Relaxed point defects in CuCdAlS3 (Cm)

Each is one defect in a periodic cell, named by the atoms that it adds and removes. Nearby atoms may have rearranged, and its site needn't be the most stable one. Unless it was free, the lattice is the bulk crystal's, which may come from another functional.

Be in place of one Al atom (Al7BeCd8Cu8S24, charge -1), relaxed in r2SCAN:
48
Lattice="2.3575 7.668 -5.0035 2.3575 -7.668 -5.0035 -10.4536 0 -4.975" pbc="T T T"
S -2.984 -1.91 -11.95
S -2.984 1.905 -11.948
Al -5.221 -1.918 -11.848
Al -5.222 1.912 -11.848
S -5.861 -3.831 -10.668
S -5.863 -0.003 -10.67
S -5.859 3.826 -10.668
Cu -1.628 -1.911 -10.035
Cu -1.631 1.909 -10.037
S -2.122 -3.821 -8.855
S -2.127 -0.003 -8.854
S -2.122 3.815 -8.855
S -8.551 -5.759 -8.836
S -8.568 -1.917 -8.816
S -8.566 1.913 -8.818
S -8.551 5.754 -8.837
Cd 1.751 -1.912 -8.523
Cd 1.75 1.906 -8.521
Cd -4.589 -3.834 -8.406
Cd -4.595 -0.002 -8.41
Cd -4.588 3.83 -8.406
S 1.077 -3.812 -6.969
S 1.077 -0.003 -6.966
S 1.076 3.807 -6.968
S -5.341 -1.913 -6.915
S -5.341 1.909 -6.915
Al -1.168 -3.885 -6.839
Al -7.585 -1.912 -6.825
Al -1.163 -0.003 -6.848
Al -7.584 1.908 -6.826
Al -1.168 3.879 -6.839
S -1.782 -5.826 -5.764
S -1.784 5.817 -5.764
S -1.802 -1.932 -5.696
S -1.803 1.925 -5.697
S -8.218 -0.002 -5.649
Cu 2.341 -3.831 -5.02
Cu -4.032 -1.885 -4.96
Cu 2.342 -0.003 -5.016
Cu -4.035 1.88 -4.956
Cu 2.343 3.828 -5.021
S -4.391 -0.004 -3.734
Cd -0.61 -1.868 -3.388
Cd -6.842 -0.002 -3.415
Cd -0.608 1.862 -3.39
Be -3.51 0.002 -1.865
S -1.411 -0.003 -1.936
Cu -0.048 0 -0.075

Be in place of one Al atom (Al7BeCd8Cu8S24, charge +1), loosely relaxed in r2SCAN:
48
Lattice="2.3575 7.668 -5.0035 2.3575 -7.668 -5.0035 -10.4536 0 -4.975" pbc="T T T"
Cu -5.449 0.002 -14.511
Cd -2.724 0.001 -13.369
S -2.971 -1.959 -11.89
S -2.97 1.961 -11.89
Al -5.229 -1.942 -11.785
Al -5.228 1.943 -11.785
Be 0.965 0 -11.586
S -5.844 0 -10.656
S -5.862 -3.843 -10.62
S -5.859 3.844 -10.618
Cu -8.091 -3.814 -9.981
Cu -1.662 -1.938 -9.961
Cu -8.06 0.002 -9.983
Cu -1.662 1.939 -9.96
Cu -8.086 3.817 -9.98
S -2.113 -3.886 -8.863
S -2.137 0 -8.857
S -2.112 3.886 -8.862
S -8.557 -5.712 -8.789
S -8.538 -1.903 -8.817
S -8.539 1.907 -8.816
S -8.558 5.715 -8.79
Cd -4.56 -3.798 -8.385
Cd 1.737 -1.91 -8.434
Cd -4.594 0 -8.404
Cd 1.737 1.911 -8.433
Cd -4.558 3.798 -8.382
Al -1.157 -3.931 -6.86
S 1.092 -3.871 -6.938
S -5.335 -1.891 -6.889
Al -1.152 0 -6.872
S 1.087 0.001 -6.919
S -5.335 1.89 -6.888
Al -1.155 3.931 -6.859
S 1.093 3.874 -6.937
Al -7.571 -1.956 -6.82
Al -7.571 1.957 -6.821
S -1.798 -1.973 -5.781
S -1.799 1.972 -5.781
S -1.82 -5.814 -5.679
S -8.253 0.001 -5.737
S -1.82 5.814 -5.68
Cu -4.012 -1.855 -5.005
Cu -4.009 1.855 -5.004
S -3.885 -0.001 -3.708
Cd -0.553 -2.018 -3.546
Cd -0.554 2.019 -3.544
S -1.985 -0.001 -2.694

Be in place of one Al atom (Al15BeCd16Cu16S48, atomic moments summing to 0.9 μB), relaxed in r2SCAN:
96
Lattice="4.715 7.668 -10.007 -4.715 7.668 10.007 10.4536 7.668 4.975" pbc="T T T"
S 7.474 9.576 -6.966
Al 5.241 9.583 -6.858
S 4.582 7.669 -5.707
S 4.588 11.502 -5.703
S 10.995 13.406 -5.732
Cu 8.756 13.411 -5.021
S 1.887 5.745 -3.855
S 1.888 9.59 -3.855
S 8.329 11.482 -3.872
Cd 12.24 13.406 -3.464
Cd 5.851 7.669 -3.442
Cd 5.851 11.503 -3.44
S 5.106 5.75 -1.965
S 5.106 9.587 -1.964
S 11.533 11.474 -1.993
S 5.12 13.427 -1.958
S 11.532 15.337 -1.989
Al 2.866 5.751 -1.865
Al 2.866 9.586 -1.865
Al 9.3 11.503 -1.871
Al 9.295 15.337 -1.872
Al 2.879 13.428 -1.842
S 2.234 3.832 -0.701
S 2.214 7.668 -0.714
S 8.639 9.585 -0.724
S 2.232 11.505 -0.701
S 8.649 13.421 -0.727
S 2.249 15.336 -0.671
S 8.652 17.253 -0.727
Cu 6.394 5.741 -0.018
Cu 6.396 9.595 -0.017
Cu 12.795 11.499 -0.035
Cu 6.389 13.477 0.013
Cu 12.795 15.335 -0.027
Cu 6.392 17.197 0.012
S 5.959 7.668 1.138
S 5.969 11.523 1.133
S -0.445 1.922 1.152
S -0.449 5.76 1.154
S -0.449 9.575 1.154
S -0.445 13.415 1.152
S 6.049 15.338 1.251
Cd 3.474 7.669 1.546
Cd 9.888 9.594 1.545
Cd 3.491 3.823 1.567
Cd 3.492 11.515 1.566
Cd 9.856 13.483 1.593
Cd 3.591 15.337 1.583
Cd 9.857 17.191 1.594
S 2.759 5.751 3.036
S 9.166 7.669 3.025
S 2.76 9.587 3.036
S 9.164 11.504 3.021
S 2.76 13.429 3.041
S 9.041 15.337 3.042
S 9.163 19.171 3.021
Al 0.52 5.749 3.147
Al 6.927 7.668 3.14
Al 0.521 9.587 3.146
Al 0.527 13.422 3.149
Be 6.951 15.338 3.124
Al 6.922 11.565 3.156
Al 6.922 19.108 3.156
S 6.308 13.495 4.22
S 6.307 17.178 4.221
S -0.12 7.669 4.302
S 6.28 9.599 4.274
S -0.126 11.503 4.304
Cu 10.382 15.335 4.915
Cu 10.45 7.669 4.973
Cu 4.043 9.594 4.986
Cu 10.44 11.511 4.971
Cu 4.104 13.423 4.962
Cu 4.103 17.243 4.961
Cu 10.438 19.161 4.971
S 3.611 7.669 6.134
S 3.614 11.52 6.136
S 3.613 15.333 6.136
S -2.795 5.755 6.161
S -2.795 9.579 6.161
Cd 7.525 9.601 6.543
Cd 7.491 13.442 6.464
Cd 7.491 17.234 6.464
Cd 1.136 7.669 6.558
Cd 1.136 11.502 6.567
S 6.818 11.533 8.014
S 6.818 15.337 8.022
S 0.405 9.579 8.05
Al 4.586 11.503 8.137
Al 4.586 15.336 8.135
Al -1.836 9.576 8.165
S 3.923 13.42 9.283
Cu 8.079 11.503 9.972
Cu 8.085 15.335 9.969
S 1.254 11.482 11.141
Cd 5.173 13.412 11.552
